Relaxed structures from a DFT study of interstitial H at the As core of the 90° Shockley partial in GaAs (F-43m)

They can include metastable forms and reference structures, such as a clean host or a free molecule. Learned potentials proposed many of the starting structures, and made any amorphous part.

The defect in the dipole's cell (As288Ga288H, charge -3), relaxed in r2SCAN:
577
Lattice="19.6274 -19.6999 0.0151 21.968 19.6999 -0.0305 0 0 16.0337" pbc="T T T"
As 20.425 -16.833 0.016
Ga 22.712 -15.999 0.013
As 15.65 -13.573 0.013
As 22.617 -13.542 0.008
Ga 17.97 -12.737 0.012
As 10.973 -10.289 0.016
As 17.954 -10.272 0.008
Ga 20.275 -9.447 0.004
As 20.315 -6.988 0.004
Ga 22.633 -6.157 -0.001
Ga 29.495 -6.19 -0.001
Ga 8.601 -6.122 0.015
As 29.555 -3.761 -0.004
As 8.512 -3.663 0.017
As 22.748 -3.702 0
Ga 3.823 -2.866 0.015
Ga 18.186 -2.879 -0.002
As 18.52 -0.434 -0.002
As 25.332 -0.413 -0.009
As 38.259 -0.446 0.03
Ga 1.135 0.409 0.026
As 35.387 2.745 -0.003
As 21.129 2.861 -0.006
As 28.095 2.851 -0.004
Ga 30.51 3.607 0.034
Ga 23.463 3.696 -0.005
Ga 37.692 3.658 -0.013
Ga 16.637 3.751 -0.005
As 30.565 6.099 0.015
As 16.709 6.185 -0.004
As 23.578 6.155 -0.007
Ga 32.918 6.904 -0.005
Ga 19.005 6.986 -0.01
Ga 25.91 6.974 -0.002
As 19.029 9.43 -0.007
As 25.947 9.436 -0.007
Ga 14.431 10.231 0.005
Ga 21.325 10.261 -0.013
Ga 28.274 10.258 0.002
As 14.408 12.663 0.03
As 21.291 12.713 -0.016
As 28.251 12.724 -0.01
Ga 16.7 13.467 0.014
Ga 23.591 13.541 -0.016
As 23.492 15.994 -0.021
Ga 18.867 16.795 0
As 36.257 -3.809 0.055
Ga 31.825 -2.891 0.076
As 3.476 -0.414 0.08
Ga 7.919 0.402 0.056
As 32.213 -0.524 0.171
Ga 35.913 0.301 0.167
Ga 13.883 0.621 0.27
Ga 11.641 0.615 1.304
Ga 12.179 -6.062 1.941
As 12.242 -3.576 1.851
As 10.964 2.937 1.894
Ga 8.703 7.03 1.941
As 16.966 -16.839 2.015
Ga 19.263 -15.999 2.018
As 19.16 -13.543 2.013
As 26.046 -13.497 1.986
Ga 14.448 -12.776 2.019
Ga 21.464 -12.72 2.009
As 14.458 -10.285 2.008
As 21.434 -10.265 2.006
As 28.311 -10.24 1.98
Ga 30.623 -9.474 1.989
Ga 9.817 -9.408 2.022
Ga 16.789 -9.45 2.015
Ga 23.736 -9.431 2.004
As 30.62 -7.052 1.987
As 16.834 -6.978 2.019
As 23.766 -6.981 2.002
As 9.831 -6.91 2.013
Ga 19.171 -6.162 2.012
Ga 26.073 -6.164 1.993
As 5.039 -3.668 2.027
As 19.296 -3.702 2.019
As 26.161 -3.714 1.992
Ga 21.633 -2.867 2.007
Ga 28.467 -2.906 1.983
Ga 35.134 -2.866 2.037
Ga 14.683 -2.817 1.978
As 28.702 -0.455 1.952
As 21.906 -0.416 2.017
Ga 17.492 0.403 2.03
Ga 24.239 0.428 1.995
Ga 39.356 0.411 2.011
As 31.682 2.727 2.048
As 4.237 2.874 2.002
As 17.708 2.861 1.999
As 24.6 2.872 2.005
Ga 34.137 3.497 2.012
Ga 20.012 3.689 2.002
Ga 26.976 3.679 2.013
Ga 6.489 3.761 1.961
Ga 13.206 3.828 1.964
As 34.09 6.026 1.994
As 20.126 6.145 1.996
As 27.07 6.149 2.006
As 13.266 6.247 1.992
Ga 29.426 6.939 2.028
Ga 15.572 6.992 1.998
Ga 22.435 6.981 1.997
As 15.583 9.425 2.002
As 22.476 9.439 1.994
As 29.457 9.43 2.007
Ga 17.88 10.23 2.002
Ga 24.789 10.271 1.996
As 17.855 12.666 2.008
As 24.77 12.732 1.992
Ga 20.132 13.518 1.994
Ga 27.086 13.571 1.997
As 20.039 15.964 1.992
Ga 22.31 16.809 1.988
As 22.032 19.267 2.001
Ga 32.897 -6.206 2.053
As 32.878 -3.781 2.097
Ga 7.356 -2.791 2.064
As 34.654 -0.49 2.061
As 15.202 -0.405 2.058
Ga 31.058 0.289 2.135
Ga 4.668 0.426 2.069
As 7.051 -0.335 2.203
As 11.751 -0.362 3.631
Ga 11.193 -2.754 3.912
Ga 27.65 0.382 3.944
Ga 35.963 0.355 3.871
Ga 9.853 3.813 3.924
As 9.845 6.245 3.938
As 20.434 -16.827 4.025
Ga 22.723 -15.995 4.025
As 15.68 -13.55 4.018
As 22.616 -13.543 4.015
Ga 17.993 -12.724 4.017
Ga 24.906 -12.714 4.006
As 10.978 -10.279 4.021
As 17.97 -10.264 4.014
As 24.867 -10.268 4.005
Ga 27.164 -9.46 3.991
Ga 13.299 -9.404 4.003
Ga 20.287 -9.443 4.011
As 20.327 -6.986 4.01
As 27.167 -7.03 3.996
As 13.322 -6.911 3.982
Ga 29.477 -6.3 3.988
Ga 22.642 -6.153 4.006
Ga 15.677 -6.119 4.021
Ga 8.679 -6.008 4.023
As 29.479 -3.892 3.971
As 36.271 -3.769 4.006
As 15.772 -3.651 4.032
As 22.76 -3.7 4.006
As 8.707 -3.497 4.031
Ga 3.804 -2.875 4.022
Ga 18.154 -2.858 4.022
Ga 25.079 -2.872 3.997
As 3.481 -0.419 4.028
As 25.331 -0.421 4
As 38.292 -0.437 4.017
Ga 1.168 0.42 4.018
Ga 14.047 0.395 4.045
Ga 20.829 0.415 4.047
As 28.137 2.82 4.016
As 35.448 2.806 4.003
As 14.275 2.871 3.953
As 21.135 2.865 4.009
As 7.57 3.004 3.992
Ga 16.573 3.68 3.995
Ga 23.466 3.704 4.006
Ga 37.744 3.687 3.988
As 16.678 6.133 3.997
As 30.592 6.069 4.041
As 23.586 6.166 4.001
Ga 32.936 6.918 3.995
Ga 12.136 7.035 3.995
Ga 18.981 6.951 3.999
Ga 25.918 6.995 4.001
As 19.019 9.399 3.999
As 12.132 9.46 3.996
As 25.968 9.464 3.998
Ga 14.441 10.227 4.006
Ga 21.315 10.245 3.999
Ga 28.301 10.304 4
As 14.426 12.654 4.015
As 21.289 12.697 3.997
As 28.311 12.788 3.995
Ga 16.705 13.495 4.004
Ga 23.585 13.531 3.996
As 23.482 15.983 3.994
Ga 18.893 16.806 3.997
Ga 31.713 -3.021 4.117
As 18.489 -0.413 4.088
Ga 30.584 3.561 4.062
Ga 8.08 0.617 4.291
As 31.225 -0.62 4.552
Ga 10.314 0.607 5.328
As 28.943 -0.592 5.768
As 34.915 -0.468 5.881
As 10.937 2.933 5.905
As 16.971 -16.832 6.035
Ga 19.271 -16 6.035
As 19.163 -13.541 6.027
As 26.042 -13.495 6.025
Ga 14.501 -12.719 6.018
Ga 21.467 -12.72 6.023
As 21.435 -10.264 6.018
As 14.482 -10.246 6.006
As 28.313 -10.245 5.996
Ga 30.616 -9.457 6.018
Ga 9.818 -9.404 6.022
Ga 16.812 -9.433 6.017
Ga 23.737 -9.433 6.008
As 16.854 -6.971 6.011
As 23.767 -6.983 6.011
As 30.615 -7.031 6.017
As 9.83 -6.909 6.026
Ga 32.92 -6.267 6.039
Ga 19.188 -6.157 6.015
Ga 26.076 -6.179 6.004
Ga 12.175 -6.061 6.007
As 5.015 -3.697 6.019
As 19.316 -3.702 6.012
As 26.158 -3.734 6.003
As 12.228 -3.571 6.005
Ga 28.468 -2.986 5.964
Ga 21.655 -2.867 6.014
Ga 35.12 -2.932 5.985
Ga 7.319 -2.812 6.017
As 21.971 -0.42 6.027
Ga 24.295 0.43 6.017
Ga 39.374 0.42 6.006
As 4.23 2.88 6.021
As 17.68 2.86 6.01
As 24.611 2.879 6.007
Ga 13.226 3.725 5.967
Ga 19.998 3.68 6.006
Ga 26.977 3.692 5.989
Ga 34.252 3.66 6.009
Ga 6.493 3.764 6.022
As 20.118 6.137 6.005
As 34.152 6.134 6.003
As 13.252 6.174 5.985
As 27.072 6.159 6.003
Ga 8.707 7.018 5.96
Ga 15.554 6.964 5.999
Ga 22.428 6.975 6.002
Ga 29.423 6.963 6.012
As 15.578 9.402 6.003
As 22.472 9.431 6.002
As 29.455 9.446 6.005
Ga 17.876 10.217 5.998
Ga 24.785 10.261 6
As 17.858 12.657 5.991
As 24.762 12.717 5.999
Ga 20.136 13.519 6.001
Ga 27.075 13.551 5.993
As 20.048 15.97 5.998
Ga 22.321 16.819 6.004
As 22.074 19.283 6.016
As 32.894 -3.843 6.069
Ga 14.636 -2.786 6.059
As 6.768 -0.399 6.099
Ga 4.492 0.418 6.069
Ga 17.302 0.416 6.08
As 31.92 2.794 6.079
As 14.912 -0.334 6.201
Ga 32.64 0.395 6.257
As 10.207 -0.387 7.636
Ga 10.82 -2.776 7.913
Ga 27.921 0.412 7.912
Ga 35.964 0.37 7.876
Ga 9.868 3.782 7.926
As 20.432 -16.827 8.047
Ga 22.719 -15.993 8.039
As 15.673 -13.546 8.031
As 22.622 -13.535 8.03
Ga 17.991 -12.72 8.032
Ga 24.903 -12.669 8.018
As 10.98 -10.263 8.032
As 17.968 -10.257 8.027
As 24.881 -10.226 8.015
Ga 13.311 -9.428 8.015
Ga 20.288 -9.436 8.024
Ga 27.186 -9.417 8
As 13.354 -6.952 7.991
As 20.33 -6.977 8.024
As 27.214 -6.972 8.01
Ga 29.523 -6.174 8.022
Ga 8.602 -6.12 8.033
Ga 15.702 -6.147 8.018
Ga 22.651 -6.147 8.019
As 36.264 -3.809 7.973
As 8.512 -3.661 8.037
As 15.829 -3.689 8.013
As 22.779 -3.69 8.018
As 29.582 -3.724 8.012
Ga 3.831 -2.866 8.041
Ga 18.189 -2.873 8.02
Ga 25.109 -2.855 8.009
As 18.522 -0.428 8.019
As 25.507 -0.414 7.952
As 38.272 -0.444 7.994
Ga 20.845 0.414 8.01
As 35.439 2.808 8.019
As 7.627 2.885 8.002
As 21.129 2.865 8.01
As 28.182 2.861 7.966
As 14.351 3.004 8.005
Ga 30.599 3.614 8.032
Ga 23.462 3.702 8.004
Ga 37.747 3.689 8.016
Ga 16.632 3.754 8.012
As 30.595 6.106 8.006
As 9.837 6.217 7.96
As 16.705 6.188 8.01
As 23.576 6.16 8.007
Ga 32.937 6.941 8.005
Ga 12.134 7.001 7.988
Ga 19.002 6.985 8.007
Ga 25.908 6.978 8.005
As 12.131 9.431 7.998
As 19.03 9.426 8.006
As 25.947 9.44 8.007
Ga 14.44 10.2 8.009
Ga 21.326 10.259 8.007
Ga 28.273 10.265 8.009
As 14.425 12.626 8.023
As 21.297 12.709 8.007
As 28.252 12.729 8.004
Ga 16.707 13.456 7.985
Ga 23.596 13.54 8.007
As 23.501 15.993 8.007
Ga 18.878 16.791 7.993
Ga 31.912 -3.017 8.132
As 3.495 -0.413 8.12
Ga 1.165 0.418 8.081
Ga 7.92 0.402 8.079
Ga 13.878 0.622 8.29
As 32.455 -0.622 8.518
Ga 11.64 0.615 9.324
As 34.735 -0.66 9.7
As 12.242 -3.574 9.87
As 10.962 2.936 9.912
As 16.964 -16.841 10.049
As 19.159 -13.543 10.037
As 26.045 -13.495 10.007
Ga 14.452 -12.771 10.035
Ga 21.465 -12.716 10.032
As 14.46 -10.28 10.027
As 21.44 -10.26 10.026
As 28.306 -10.239 10.003
Ga 30.611 -9.471 10.016
Ga 9.818 -9.404 10.042
Ga 16.792 -9.447 10.033
Ga 23.744 -9.421 10.024
As 16.839 -6.975 10.036
As 23.783 -6.97 10.022
As 30.607 -7.045 10.026
As 9.832 -6.907 10.033
Ga 19.177 -6.158 10.029
Ga 12.18 -6.059 9.961
Ga 26.093 -6.146 10.016
As 19.308 -3.698 10.033
As 26.202 -3.694 10.015
Ga 35.123 -3.075 9.984
Ga 21.651 -2.861 10.019
Ga 28.521 -2.891 10.032
Ga 14.682 -2.815 9.997
As 21.967 -0.413 10.007
As 28.827 -0.442 9.99
Ga 17.488 0.408 10.046
Ga 24.333 0.42 9.966
Ga 39.288 0.403 10.03
As 4.241 2.874 10.027
As 17.706 2.866 10.015
As 24.62 2.872 9.994
Ga 34.103 3.534 10.009
Ga 20.011 3.694 10.017
Ga 26.992 3.672 9.991
Ga 6.491 3.763 9.982
Ga 13.205 3.826 9.983
As 34.088 6.049 10.005
As 20.124 6.149 10.014
As 27.078 6.145 9.998
As 13.266 6.244 10.011
Ga 8.701 7.03 9.962
Ga 15.573 6.988 10.016
Ga 22.435 6.982 10.014
Ga 29.427 6.956 10.014
As 15.583 9.419 10.022
As 22.475 9.439 10.014
As 29.457 9.441 10.009
Ga 17.878 10.227 10.009
Ga 24.79 10.269 10.013
As 17.85 12.665 10
As 24.77 12.729 10.014
Ga 20.127 13.518 10.008
Ga 27.087 13.568 10.016
As 20.028 15.967 10.001
Ga 22.301 16.811 10.004
As 21.986 19.268 10.019
Ga 19.265 -15.999 10.05
Ga 32.917 -6.329 10.065
As 32.888 -3.931 10.134
As 5.041 -3.671 10.051
Ga 7.358 -2.792 10.086
As 15.201 -0.403 10.075
Ga 4.676 0.427 10.104
As 31.664 2.782 10.078
As 7.056 -0.336 10.229
Ga 31.128 0.351 10.305
As 11.752 -0.363 11.65
Ga 11.194 -2.754 11.931
Ga 35.589 0.321 11.873
Ga 9.855 3.812 11.942
As 20.436 -16.829 12.048
Ga 22.726 -15.991 12.046
As 15.64 -13.594 12.038
As 22.62 -13.537 12.035
Ga 17.965 -12.75 12.039
Ga 24.911 -12.7 12.025
As 10.977 -10.287 12.041
As 17.956 -10.284 12.032
As 24.881 -10.249 12.024
Ga 20.277 -9.452 12.029
Ga 13.295 -9.411 12.025
Ga 27.179 -9.423 12.013
As 20.326 -6.992 12.026
As 27.202 -6.982 12.021
As 13.322 -6.916 12.001
Ga 22.644 -6.151 12.022
Ga 29.509 -6.186 12.03
Ga 15.676 -6.122 12.038
Ga 8.679 -6.01 12.044
As 29.574 -3.751 12.038
As 36.268 -3.815 12.012
As 15.774 -3.653 12.047
As 22.772 -3.697 12.018
Ga 3.795 -2.877 12.041
Ga 18.156 -2.858 12.032
Ga 25.096 -2.861 12.017
As 3.456 -0.422 12.045
As 25.375 -0.411 11.997
As 38.075 -0.445 11.954
Ga 1.131 0.412 12.036
Ga 20.85 0.412 12.035
Ga 27.705 0.422 11.987
As 35.334 2.774 12.012
As 14.278 2.871 11.97
As 21.143 2.864 12.014
As 28.11 2.862 12.017
As 7.574 3.003 12.01
Ga 37.686 3.633 12.013
Ga 16.574 3.683 12.014
Ga 23.478 3.696 12.007
As 16.678 6.138 12.02
As 30.565 6.126 12.037
As 9.844 6.243 11.955
As 23.592 6.159 12.01
Ga 32.923 6.908 12.023
Ga 12.135 7.031 12.012
Ga 18.98 6.959 12.018
Ga 25.926 6.983 12.008
As 19.013 9.41 12.018
As 12.13 9.455 12.014
As 25.97 9.455 12.01
Ga 14.443 10.204 12.036
Ga 21.311 10.247 12.017
Ga 28.302 10.297 12.015
As 21.278 12.701 12.016
As 28.312 12.783 12.012
Ga 16.704 13.455 12.007
Ga 23.578 13.53 12.013
As 23.47 15.983 12.012
Ga 18.867 16.814 11.995
As 8.709 -3.5 12.051
Ga 31.848 -2.88 12.099
As 18.504 -0.413 12.089
Ga 14.049 0.395 12.062
Ga 30.514 3.65 12.08
As 14.427 12.622 12.058
As 32.297 -0.511 12.18
Ga 8.086 0.616 12.312
Ga 10.318 0.608 13.348
As 10.941 2.933 13.923
As 16.935 -16.855 14.045
Ga 19.245 -16.016 14.045
As 19.147 -13.556 14.043
As 26.044 -13.494 14.041
Ga 14.436 -12.79 14.04
Ga 21.455 -12.727 14.038
As 14.454 -10.296 14.023
As 21.43 -10.268 14.034
As 28.312 -10.242 14.012
Ga 16.786 -9.463 14.033
Ga 9.817 -9.412 14.044
Ga 23.734 -9.428 14.024
Ga 30.613 -9.448 14.029
As 16.84 -6.994 14.026
As 23.769 -6.977 14.027
As 30.614 -7.023 14.035
As 9.831 -6.915 14.044
Ga 19.175 -6.17 14.028
Ga 26.077 -6.151 14.023
Ga 12.175 -6.065 14.024
As 5.013 -3.702 14.033
As 19.307 -3.712 14.022
As 26.175 -3.704 14.026
As 12.23 -3.574 14.021
Ga 21.646 -2.875 14.02
Ga 28.485 -2.886 14.031
Ga 7.316 -2.813 14.032
As 21.958 -0.426 14.025
As 28.741 -0.446 13.998
Ga 24.276 0.428 14.006
Ga 39.227 0.384 13.987
As 4.235 2.879 14.036
As 17.687 2.859 14.024
As 24.599 2.876 14.02
Ga 34.058 3.478 14.049
Ga 13.23 3.724 13.984
Ga 20.007 3.679 14.017
Ga 26.958 3.695 14.023
Ga 6.495 3.765 14.037
As 34.079 6.013 14.025
As 20.122 6.138 14.019
As 13.255 6.173 14.001
As 27.065 6.161 14.022
Ga 8.707 7.021 13.975
Ga 15.555 6.967 14.025
Ga 22.435 6.969 14.016
Ga 29.413 6.968 14.043
As 15.576 9.405 14.039
As 22.472 9.427 14.017
As 29.451 9.448 14.027
Ga 17.871 10.229 14.023
Ga 24.787 10.253 14.015
As 17.84 12.67 14.027
As 24.759 12.712 14.013
Ga 20.118 13.528 14.017
Ga 27.073 13.544 14.01
As 20.016 15.982 14.013
Ga 22.293 16.821 14.014
As 21.979 19.278 14.006
Ga 32.911 -6.239 14.066
As 32.879 -3.826 14.099
Ga 35.159 -3.076 14.052
Ga 14.638 -2.787 14.073
As 35.151 -0.642 14.065
As 6.765 -0.402 14.111
Ga 4.487 0.415 14.075
Ga 17.312 0.414 14.088
As 31.63 2.713 14.07
As 14.92 -0.335 14.214
Ga 31.109 0.216 14.165
H 33.699 -0.402 14.367
As 10.207 -0.388 15.651
Ga 10.82 -2.778 15.928
Ga 9.87 3.784 15.941
Ga 24.897 -12.675 16.032
As 24.873 -10.235 16.03
Ga 13.301 -9.445 16.029
Ga 27.175 -9.426 16.015
As 13.35 -6.964 16.005
As 27.193 -6.988 16.023
Ga 15.696 -6.155 16.032
As 15.826 -3.696 16.028
Ga 25.067 -2.864 16.024
Ga 20.841 0.412 16.019
Ga 27.661 0.412 15.981
As 7.629 2.884 16.016
As 14.354 3.003 16.021
As 9.839 6.218 15.974
Ga 12.137 7.001 16
As 12.133 9.431 16.005
